Relaxed structures from a DFT study of SiH2(NEt2)2 adsorbed on 4H-SiC(0001), with one OH on each top Si atom

They can include metastable forms and reference structures, such as a clean host or a free molecule. Learned potentials proposed many of the starting structures, and made any amorphous part.

A slab (C96H66N2O22Si89), relaxed in r2SCAN+rVV10 with the first 66 atoms held:
275
Lattice="14.0911 0 0 -4.026 12.7843 0 0 0 35" pbc="T T F"
H 0 0 5
H 3.02 0.581 5
H 6.039 1.162 5
H 9.059 1.743 5
H 12.078 2.324 5
H 1.007 2.905 5
H 4.026 3.486 5
H 7.046 4.067 5
H 10.065 4.649 5
H -1.006 5.23 5
H 2.013 5.811 5
H 5.033 6.392 5
H 8.052 6.973 5
H 11.072 7.554 5
H 0 8.135 5
H 3.02 8.716 5
H 6.039 9.297 5
H 9.059 9.879 5
H -2.013 10.46 5
H 1.007 11.041 5
H 4.026 11.622 5
H 7.046 12.203 5
C 0 0 6.098
C 3.019 0.581 6.098
C 6.039 1.162 6.098
C 9.059 1.743 6.098
C 12.078 2.324 6.098
C 1.006 2.906 6.098
C 4.026 3.487 6.098
C 7.045 4.068 6.098
C 10.065 4.649 6.098
C -1.006 5.23 6.098
C 2.013 5.811 6.098
C 5.032 6.392 6.098
C 8.052 6.973 6.098
C 11.072 7.554 6.098
C 0 8.136 6.098
C 3.019 8.717 6.098
C 6.039 9.298 6.098
C 9.059 9.879 6.098
C -2.013 10.46 6.098
C 1.006 11.041 6.098
C 4.026 11.622 6.098
C 7.045 12.203 6.098
Si 9.394 0 6.729
Si 12.414 0.581 6.729
Si 1.342 1.162 6.729
Si 4.362 1.743 6.729
Si 7.381 2.324 6.729
Si 10.4 2.906 6.729
Si -0.671 3.487 6.729
Si 2.349 4.068 6.729
Si 5.368 4.649 6.729
Si 8.387 5.23 6.729
Si 11.407 5.811 6.729
Si 0.336 6.392 6.729
Si 3.355 6.973 6.729
Si 6.375 7.554 6.729
Si 9.394 8.136 6.729
Si -1.677 8.717 6.729
Si 1.342 9.298 6.729
Si 4.362 9.879 6.729
Si 7.381 10.46 6.729
Si 10.4 11.041 6.729
Si -0.671 11.622 6.729
Si 2.349 12.203 6.729
C 9.395 -0.001 8.617
C 12.413 0.582 8.617
C 1.343 1.161 8.617
C 4.361 1.744 8.617
C 7.381 2.324 8.617
C 10.4 2.906 8.617
C -0.67 3.486 8.617
C 2.348 4.069 8.617
C 5.369 4.648 8.617
C 8.386 5.231 8.617
C 11.408 5.811 8.617
C 0.335 6.393 8.617
C 3.356 6.973 8.617
C 6.374 7.555 8.617
C 9.395 8.135 8.617
C -1.678 8.718 8.617
C 1.342 9.297 8.617
C 4.361 9.88 8.617
C 7.382 10.459 8.617
C 10.4 11.042 8.617
C -0.67 11.621 8.617
C 2.348 12.204 8.617
Si -0.001 0.001 9.246
Si 3.02 0.58 9.246
Si 6.038 1.163 9.246
Si 9.059 1.742 9.245
Si 12.077 2.325 9.245
Si 1.007 2.904 9.245
Si 4.025 3.488 9.246
Si 7.046 4.066 9.245
Si 10.064 4.65 9.245
Si -1.006 5.229 9.245
Si 2.012 5.812 9.246
Si 5.033 6.391 9.245
Si 8.051 6.974 9.245
Si 11.072 7.553 9.245
Si -0.001 8.137 9.246
Si 3.02 8.716 9.245
Si 6.038 9.299 9.245
Si 9.059 9.877 9.246
Si -2.015 10.461 9.246
Si 1.007 11.04 9.246
Si 4.025 11.623 9.246
Si 7.046 12.202 9.245
C -0.002 0.003 11.129
C 3.023 0.578 11.129
C 6.037 1.165 11.129
C 9.062 1.74 11.129
C 12.076 2.327 11.128
C 1.01 2.902 11.128
C 4.024 3.489 11.129
C 7.049 4.064 11.129
C 10.063 4.652 11.128
C -1.003 5.227 11.128
C 2.011 5.814 11.129
C 5.035 6.388 11.128
C 8.05 6.976 11.128
C 11.075 7.551 11.129
C -0.003 8.139 11.129
C 3.022 8.713 11.128
C 6.036 9.3 11.128
C 9.062 9.875 11.129
C -2.016 10.463 11.129
C 1.01 11.038 11.129
C 4.024 11.625 11.129
C 7.049 12.2 11.129
Si 7.713 0.585 11.764
Si 10.74 1.157 11.763
Si -0.339 1.748 11.763
Si 2.688 2.319 11.764
Si 5.7 2.909 11.764
Si 8.727 3.482 11.763
Si 11.739 4.072 11.763
Si 0.675 4.644 11.764
Si 3.686 5.234 11.764
Si 6.714 5.806 11.763
Si 9.726 6.396 11.763
Si -1.338 6.968 11.764
Si 1.673 7.559 11.764
Si 4.7 8.13 11.762
Si 7.712 8.72 11.763
Si 10.74 9.293 11.765
Si -0.34 9.883 11.765
Si 2.688 10.455 11.764
Si 5.7 11.045 11.764
Si 8.727 11.617 11.764
Si -2.352 12.207 11.765
Si 0.675 12.779 11.765
C 7.703 0.589 13.656
C 10.743 1.147 13.654
C -0.35 1.752 13.654
C 2.691 2.308 13.656
C 5.689 2.913 13.656
C 8.729 3.471 13.655
C 11.728 4.077 13.653
C 0.677 4.633 13.655
C 3.676 5.238 13.656
C 6.716 5.794 13.655
C 9.715 6.4 13.654
C -1.336 6.957 13.655
C 1.662 7.562 13.656
C 4.702 8.118 13.652
C 7.701 8.723 13.654
C 10.741 9.282 13.658
C -0.35 9.887 13.656
C 2.691 10.444 13.657
C 5.69 11.049 13.655
C 8.73 11.606 13.655
C -2.363 12.211 13.656
C 0.678 12.768 13.657
Si 14.069 0.007 14.262
Si 3.023 0.559 14.266
Si 6.018 1.168 14.265
Si 9.063 1.721 14.264
Si 12.058 2.332 14.262
Si 1.01 2.883 14.265
Si 4.005 3.493 14.265
Si 7.049 4.045 14.265
Si 10.044 4.655 14.262
Si -1.003 5.208 14.264
Si 1.991 5.817 14.265
Si 5.036 6.37 14.264
Si 8.031 6.978 14.262
Si 11.074 7.532 14.264
Si -0.022 8.142 14.265
Si 3.023 8.694 14.264
Si 6.016 9.302 14.261
Si 9.059 9.856 14.265
Si -2.035 10.466 14.268
Si 1.01 11.018 14.266
Si 4.006 11.628 14.266
Si 7.05 12.182 14.264
O 2.992 0.438 15.914
O 5.894 1.16 15.915
O 9.033 1.601 15.914
O 11.931 2.326 15.91
O 0.982 2.76 15.913
O 3.879 3.483 15.914
O 7.021 3.923 15.914
O 9.922 4.647 15.912
O -1.032 5.084 15.913
O 1.864 5.808 15.914
O 5.01 6.248 15.913
O 7.907 6.965 15.911
O 11.048 7.401 15.913
O -0.151 8.132 15.914
O 2.999 8.57 15.913
O 5.877 9.285 15.908
O 9.002 9.725 15.911
O -2.157 10.451 15.915
O 0.983 10.894 15.914
O 3.883 11.624 15.916
O 7.01 12.062 15.91
O 9.91 12.777 15.908
H 3.834 0.684 16.328
H 0.231 0.773 16.334
H 9.873 1.853 16.329
H 6.255 1.962 16.323
H 1.827 3.005 16.323
H 12.292 3.128 16.319
H 7.863 4.173 16.325
H 4.242 4.284 16.323
H -0.186 5.326 16.323
H 10.291 5.45 16.313
H 5.854 6.493 16.322
H 2.225 6.61 16.323
H -2.199 7.653 16.321
H 8.299 7.75 16.323
H 3.848 8.81 16.317
H 0.203 8.937 16.324
H 6.245 10.079 16.328
H 1.827 11.137 16.325
H -1.804 11.25 16.336
H 7.837 12.316 16.35
H 4.229 12.438 16.315
H 9.782 10.076 16.37
H 7.458 9.899 18.104
H 10.14 11.079 18.116
H 10.195 0.525 18.249
H 6.178 11.094 18.205
H 10.685 8.862 18.268
H 11.792 1.25 18.431
H 9.982 6.517 18.386
H 8.564 7.546 18.645
C 6.898 10.526 18.808
C 10.905 0.921 18.977
C 9.525 7.239 19.065
C 10.441 8.444 19.248
H 5.453 8.979 19.255
N 7.833 11.447 19.441
H 10.448 1.792 19.453
Si 9.507 11.075 19.463
H 11.395 8.112 19.681
C 6.15 9.63 19.788
H 9.329 6.727 20.009
C 7.249 12.65 20.015
N 9.853 9.505 20.051
H 6.851 9.004 20.343
H 10.089 12.156 20.306
H 5.576 10.218 20.507
H 6.36 12.384 20.601
H 11.993 0.291 20.723
C 9.559 9.189 21.442
H 8.885 8.324 21.507
H 11.346 8.053 21.944
H 8.998 10.03 21.864
H -2.617 9.789 22.249
C 10.799 8.931 22.29
H 10.521 8.758 23.331
